Relaxed structures: Sr2PtZn

Films of Sr2PtZn with (010) faces were cut to different thicknesses. Each has the bulk's composition, and bare surfaces. Indices refer to the conventional cell of the ordered crystal (P21/m). The in-plane lattice was held at the bulk's, and all atoms relaxed.

The (010) surface of Sr2PtZn (P21/m), 4.4 Å film, relaxed in r2SCAN:
8
Lattice="8.8127 0.0459 0 -2.0137 5.824 0 0 0 15.203" pbc="T T F"
Sr 3.61 1.093 6.269
Zn 1.358 3.576 6.3
Sr 6.617 4.212 6.505
Pt 6.529 0.999 7.173
Pt 0.27 4.871 8.03
Sr 0.182 1.658 8.698
Zn 5.441 2.294 8.902
Sr 3.189 4.777 8.934

The (010) surface of Sr2PtZn (P21/m), 4.4 Å film, relaxed in PBEsol:
8
Lattice="8.685 -0.0002 0 -2.0147 5.7574 0 0 0 15.203" pbc="T T F"
Sr 3.552 1.061 6.29
Zn 1.323 3.509 6.317
Sr 6.493 4.125 6.508
Pt 6.443 0.938 7.163
Pt 0.228 4.819 8.04
Sr 0.177 1.632 8.695
Zn 5.347 2.248 8.886
Sr 3.118 4.696 8.913

The (010) surface of Sr2PtZn (P21/m), 6.6 Å film, relaxed in r2SCAN:
12
Lattice="8.8127 0.0459 0 -2.0137 5.824 0 0 0 17.4059" pbc="T T F"
Sr 3.439 1.177 6.426
Sr 6.719 4.196 6.403
Pt 6.509 1.042 6.733
Zn 1.177 3.773 6.681
Sr -0.025 1.544 8.703
Zn 5.571 2.201 8.703
Sr 3.499 4.773 8.703
Pt 0.206 4.886 8.703
Pt 6.509 1.042 10.673
Zn 1.177 3.773 10.724
Sr 3.439 1.177 10.98
Sr 6.719 4.196 11.003

The (010) surface of Sr2PtZn (P21/m), 6.6 Å film, relaxed in PBEsol:
12
Lattice="8.685 -0.0002 0 -2.0147 5.7574 0 0 0 17.4059" pbc="T T F"
Sr 6.588 4.122 6.43
Sr 3.385 1.14 6.464
Pt 6.419 0.99 6.739
Zn 1.142 3.694 6.676
Sr -0.035 1.529 8.703
Zn 5.48 2.153 8.703
Sr 3.423 4.69 8.703
Pt 0.177 4.837 8.703
Pt 6.419 0.99 10.667
Zn 1.142 3.694 10.73
Sr 3.385 1.14 10.942
Sr 6.588 4.122 10.976

The (010) surface of Sr2PtZn (P21/m), 8.8 Å film, relaxed in r2SCAN:
16
Lattice="8.8127 0.0459 0 -2.0137 5.824 0 0 0 19.6089" pbc="T T F"
Sr 3.589 1.074 6.397
Sr 6.774 4.115 6.435
Zn 1.343 3.638 6.55
Pt 6.589 0.941 6.849
Pt 0.322 4.813 8.47
Sr 0.067 1.543 8.641
Sr 3.531 4.683 8.766
Zn 5.71 2.048 8.859
Zn 1.089 3.822 10.75
Sr 3.268 1.187 10.843
Sr 6.732 4.327 10.968
Pt 6.477 1.056 11.139
Pt 0.21 4.929 12.76
Zn 5.456 2.232 13.059
Sr 0.025 1.755 13.174
Sr 3.21 4.796 13.212

The (010) surface of Sr2PtZn (P21/m), 8.8 Å film, relaxed in PBEsol:
16
Lattice="8.685 -0.0002 0 -2.0147 5.7574 0 0 0 19.6089" pbc="T T F"
Sr 3.522 1.043 6.45
Sr 6.646 4.029 6.47
Zn 1.305 3.567 6.564
Pt 6.494 0.885 6.854
Pt 0.28 4.756 8.487
Sr 0.052 1.519 8.662
Sr 3.455 4.602 8.776
Zn 5.61 2.001 8.858
Sr 3.215 1.155 10.833
Zn 1.06 3.757 10.751
Sr 6.618 4.238 10.947
Pt 6.391 1.001 11.121
Pt 0.176 4.872 12.754
Zn 5.365 2.19 13.045
Sr 0.024 1.728 13.139
Sr 3.148 4.714 13.158
